Relaxed structures from a DFT study of a free-standing (100) film of 8 cation layers cut from anatase (I41/amd) TiO2; 2×1 cell, with 7 HF taken up on each face per 72 Å² cell

They can include metastable forms, forms that only their symmetry keeps from distorting, and reference structures, such as a clean host or a free molecule. Many lattices were held, and may come from another functional. Learned potentials proposed many of the starting structures, and made any amorphous part.

A film (14 F, 14 H, 64 O and 32 Ti atoms), relaxed in r2SCAN+rVV10:
124
Lattice="7.5494 0 0 0 9.5298 0 0 0 33" pbc="T T F"
F 4.98 7.224 7.016
O 7.383 4.005 7.065
H 6.65 3.391 7.32
H 5.811 6.817 7.344
H 0.673 3.602 7.391
H 7.211 5.032 7.462
H 4.543 0.591 7.559
H 4.39 8.541 7.59
F 6.994 6.2 7.83
O 4.013 9.399 7.937
F 5.598 2.323 7.978
F 7.386 9.379 8.019
F 1.878 2.689 8.061
H 7.399 6.977 9.078
Ti 7.527 9.515 9.782
O 1.878 0.42 9.855
O 3.773 1.976 9.92
O 7.535 2.021 9.877
Ti 1.846 2.33 9.854
Ti 5.665 2.497 9.856
O 5.672 4.3 9.881
F 1.85 4.369 9.922
O 0.019 7.568 9.873
F 3.738 7.616 9.903
Ti 3.844 0.081 9.99
O 5.665 0.354 10.044
Ti 5.65 4.732 11.67
O 5.642 6.756 11.731
O 1.889 2.794 11.765
O 5.639 2.761 11.788
Ti 1.875 4.769 11.843
O 3.758 5.159 11.757
O 7.543 5.163 11.753
O 1.885 6.742 11.793
Ti 7.528 7.139 11.787
O 0.047 9.097 11.77
O 3.722 9.118 11.804
Ti 3.767 7.131 11.859
O 5.656 0.388 13.649
O 7.543 1.977 13.646
Ti 1.875 2.364 13.64
Ti 7.537 9.521 13.604
Ti 3.78 0.016 13.702
O 1.881 0.403 13.681
O 3.767 1.975 13.679
Ti 5.661 2.407 13.661
O 1.873 4.371 13.666
O 5.656 4.36 13.661
O 3.782 7.525 13.673
O 7.519 7.529 13.664
O 1.874 2.784 15.546
Ti 5.654 4.739 15.523
Ti 7.533 7.142 15.547
O 7.543 9.124 15.541
O 5.661 2.778 15.556
Ti 1.874 4.767 15.587
O 3.763 5.158 15.56
O 7.542 5.159 15.558
O 1.877 6.743 15.558
O 5.653 6.742 15.564
Ti 3.773 7.128 15.609
O 3.77 9.116 15.558
Ti 7.534 0.012 17.387
O 1.881 0.397 17.437
O 5.654 0.398 17.432
O 3.765 1.981 17.438
O 7.545 1.983 17.436
Ti 1.884 2.373 17.409
O 5.646 4.363 17.441
O 7.537 7.554 17.438
Ti 3.775 9.528 17.45
Ti 5.653 2.402 17.474
O 1.883 4.357 17.45
O 3.763 7.546 17.455
O 1.884 2.77 19.33
O 5.65 2.781 19.336
Ti 5.645 4.735 19.336
O 7.539 5.166 19.317
O 1.876 6.737 19.315
O 5.651 6.753 19.347
Ti 7.527 7.125 19.295
O 3.788 9.142 19.333
O 7.526 9.145 19.324
Ti 1.883 4.777 19.357
O 3.763 5.164 19.351
Ti 3.77 7.149 19.392
Ti 7.541 0.009 21.137
Ti 3.78 0.001 21.21
O 1.873 0.399 21.203
O 3.764 1.977 21.242
O 7.548 1.981 21.239
Ti 1.883 2.371 21.153
O 1.867 4.346 21.232
O 5.668 4.38 21.208
O 0.034 7.552 21.192
O 3.709 7.572 21.227
O 5.665 0.384 21.265
Ti 5.657 2.409 21.326
O 5.64 6.787 22.954
Ti 7.461 7.06 23.007
F 1.908 2.771 23.075
O 5.633 2.84 23.115
Ti 5.64 4.643 23.14
Ti 1.909 4.811 23.142
O 3.769 5.119 23.12
O 7.531 5.164 23.078
O 1.878 6.72 23.141
F 0.02 9.054 23.094
O 3.738 9.102 23.124
Ti 3.778 7.155 23.214
H 3.908 0.163 23.919
F 1.876 4.451 24.935
F 5.706 4.815 25.018
F 3.917 7.291 24.978
O 7.293 7.27 25.06
F 4.311 0.939 25.165
H 6.764 6.546 25.438
H 6.914 8.127 25.408
H 4.091 2.109 25.532
H 3.079 3.538 25.602
H 5.491 0.32 25.654
H 4.652 3.749 25.675
O 3.919 3.135 25.929
F 6.321 9.442 25.984

A film (14 F, 14 H, 64 O and 32 Ti atoms), relaxed in r2SCAN+rVV10:
124
Lattice="7.5494 0 0 0 9.5298 0 0 0 33.5" pbc="T T F"
O 2.081 0.482 6.977
H 2.051 1.438 7.127
H 1.223 0.17 7.312
O 4.742 7 7.744
H 3.092 0.001 7.898
H 5.686 6.778 7.867
H 4.26 6.27 8.146
H 4.234 8.314 8.244
F 7.264 6.266 8.332
F 7.475 9.419 8.549
O 3.807 9.191 8.586
F 5.585 2.585 8.658
F 1.929 2.653 8.654
H 7.423 6.726 9.159
O 1.862 0.397 10.417
Ti 5.681 2.341 10.398
Ti 1.829 2.353 10.415
Ti 7.524 9.423 10.36
Ti 3.755 0.05 10.489
O 5.66 0.389 10.506
O 7.539 2.034 10.502
F 1.922 4.362 10.509
F 5.607 4.353 10.497
F 3.788 7.531 10.523
O 7.542 7.584 10.459
O 3.756 1.942 10.552
O 7.544 5.151 12.301
Ti 7.545 7.161 12.27
O 1.877 2.804 12.363
O 5.653 2.811 12.369
Ti 5.666 4.747 12.432
Ti 1.875 4.764 12.436
O 3.771 5.152 12.373
O 1.887 6.742 12.359
O 5.655 6.749 12.359
Ti 3.777 7.122 12.443
O 0.015 9.142 12.35
O 3.739 9.101 12.357
Ti 3.767 0.01 14.247
O 1.882 0.402 14.247
O 5.653 0.398 14.226
O 3.767 1.977 14.248
O 7.543 1.98 14.247
Ti 1.872 2.37 14.219
Ti 5.664 2.375 14.233
O 7.543 7.545 14.238
Ti 7.542 9.508 14.187
O 1.867 4.38 14.259
O 5.674 4.386 14.256
O 3.773 7.534 14.259
O 1.885 2.786 16.134
O 5.653 2.79 16.136
O 3.77 5.16 16.147
O 7.545 5.162 16.149
O 1.882 6.744 16.144
O 5.657 6.747 16.144
Ti 7.539 7.148 16.089
O 3.771 9.125 16.133
O 7.541 9.13 16.127
Ti 5.659 4.747 16.181
Ti 1.88 4.77 16.181
Ti 3.776 7.139 16.183
O 1.883 0.392 18.023
O 5.657 0.398 18.017
O 3.768 1.977 18.023
O 7.547 1.98 18.015
Ti 1.885 2.371 17.99
O 1.887 4.354 18.04
O 5.652 4.365 18.034
O 3.769 7.547 18.033
O 7.541 7.551 18.017
Ti 3.774 9.524 18.019
Ti 7.541 9.528 17.971
Ti 5.657 2.382 18.056
O 1.885 2.763 19.916
O 5.656 2.775 19.92
Ti 1.887 4.77 19.948
O 3.769 5.155 19.94
O 7.543 5.158 19.908
O 1.882 6.73 19.893
O 5.654 6.744 19.927
Ti 7.532 7.118 19.862
O 3.792 9.134 19.914
O 7.527 9.137 19.909
Ti 5.65 4.728 19.953
Ti 3.774 7.145 19.968
Ti 1.886 2.36 21.737
Ti 7.547 9.522 21.723
O 1.876 0.387 21.786
O 0.003 1.969 21.825
O 3.769 1.965 21.824
O 1.873 4.334 21.821
O 5.671 4.37 21.802
O 0.038 7.538 21.773
O 3.716 7.559 21.806
Ti 3.782 9.517 21.787
O 5.67 0.373 21.851
Ti 5.661 2.389 21.911
O 5.645 6.767 23.537
Ti 7.465 7.042 23.583
F 1.914 2.757 23.662
O 5.639 2.823 23.701
Ti 5.646 4.624 23.743
Ti 1.915 4.795 23.734
O 3.776 5.1 23.714
O 7.536 5.145 23.668
O 1.884 6.702 23.721
F 0.026 9.036 23.678
O 3.739 9.085 23.703
Ti 3.782 7.14 23.793
H 3.904 0.148 24.496
F 1.877 4.439 25.528
F 5.712 4.798 25.616
F 3.925 7.28 25.556
O 7.305 7.263 25.638
F 4.31 0.932 25.741
H 6.776 6.546 26.026
H 6.93 8.126 25.974
H 4.087 2.092 26.117
H 5.508 0.328 26.205
H 3.075 3.525 26.196
H 4.647 3.732 26.277
O 3.913 3.118 26.523
F 6.349 9.461 26.52

A film (14 F, 14 H, 64 O and 32 Ti atoms), relaxed in r2SCAN+rVV10:
124
Lattice="7.5494 0 0 0 9.5298 0 0 0 33.5" pbc="T T F"
F 6.871 4.696 6.977
O 1.758 7.886 6.987
H 1.022 8.5 7.23
H 0.161 5.094 7.295
H 2.594 8.293 7.319
H 1.581 6.863 7.39
H 6.439 1.786 7.469
H 6.289 3.367 7.522
F 1.353 5.698 7.765
F 7.504 0.036 7.887
F 1.744 2.518 7.944
O 5.911 2.503 7.858
F 3.786 9.206 7.983
H 1.759 4.916 9.009
Ti 1.884 2.379 9.707
Ti 3.749 0.031 9.78
O 1.888 0.34 9.793
O 5.679 0.385 9.834
O 3.782 1.941 9.782
O 1.925 4.322 9.801
F 5.637 4.275 9.825
F 3.749 7.523 9.84
O 0.026 7.591 9.797
Ti 0.02 9.394 9.76
Ti 5.749 2.28 9.909
O 0.019 2.008 9.961
Ti 0.003 7.153 11.583
O 1.949 2.793 11.695
O 5.625 2.773 11.725
Ti 1.883 4.753 11.721
O 7.543 5.138 11.651
O 3.787 5.151 11.718
O 1.894 6.73 11.677
O 5.66 6.734 11.676
O 3.791 9.098 11.685
O 7.541 9.133 11.701
Ti 5.664 4.764 11.779
Ti 3.775 7.132 11.766
Ti 1.891 2.378 13.53
O 1.894 0.386 13.564
O 5.669 0.389 13.594
O 0.008 1.974 13.57
O 3.781 1.961 13.611
Ti 5.678 2.345 13.615
O 1.869 4.364 13.59
O 5.684 4.367 13.594
O 0.008 7.534 13.579
O 3.776 7.522 13.586
Ti 0.014 9.493 13.551
Ti 3.773 9.525 13.584
Ti 0.008 7.136 15.43
O 1.891 2.771 15.467
O 5.672 2.776 15.478
Ti 1.891 4.75 15.494
Ti 5.665 4.77 15.525
O 3.778 5.147 15.481
O 0.004 5.156 15.485
O 1.893 6.735 15.481
O 5.664 6.736 15.48
Ti 3.773 7.144 15.519
O 0.01 9.119 15.468
O 3.773 9.107 15.469
Ti 1.892 2.367 17.315
Ti 5.666 2.36 17.349
Ti 0.005 9.508 17.322
O 1.89 0.382 17.355
O 5.667 0.385 17.35
O 0.003 1.97 17.362
O 3.78 1.966 17.356
O 1.889 4.342 17.369
O 5.668 4.346 17.376
O 0 7.538 17.365
O 3.785 7.531 17.368
Ti 3.776 9.508 17.389
O 1.907 2.751 19.246
O 1.892 6.731 19.247
Ti 0.008 7.122 19.234
O 7.546 9.129 19.241
O 5.651 2.748 19.251
Ti 1.903 4.76 19.277
Ti 5.657 4.766 19.3
O 0.005 5.156 19.253
O 3.78 5.151 19.257
O 5.668 6.734 19.28
Ti 3.778 7.159 19.308
O 3.781 9.116 19.255
Ti 0 0.003 21.059
O 1.885 0.389 21.136
O 5.667 0.384 21.138
O 0.002 1.979 21.138
Ti 1.896 2.371 21.066
Ti 5.658 2.372 21.081
O 1.895 4.328 21.139
O 5.669 4.321 21.14
O 3.755 7.52 21.147
O 0.036 7.562 21.142
O 3.779 1.979 21.201
Ti 3.773 9.498 21.221
F 1.856 2.773 22.994
F 5.71 2.78 23.008
O 3.783 5.099 23.002
O 0.015 5.191 22.95
O 5.66 6.745 22.995
Ti 0.018 7.083 23.006
O 3.778 9.081 23.035
F 7.531 9.131 22.978
Ti 1.942 4.781 23.085
Ti 5.638 4.798 23.113
O 1.91 6.738 23.083
Ti 3.796 7.245 23.139
H 3.872 0.41 24.336
F 1.841 4.485 24.847
F 5.735 4.551 24.852
O 7.512 7.469 24.912
F 3.846 7.25 24.95
F 4.018 0.866 25.167
H 7.069 8.335 25.257
H 7.02 0.856 25.395
H 5.592 0.334 25.639
H 0.678 7.136 25.601
O 6.536 0.112 25.768
H 2.549 6.972 26.189
H 1.725 5.702 26.369
O 1.692 6.657 26.523
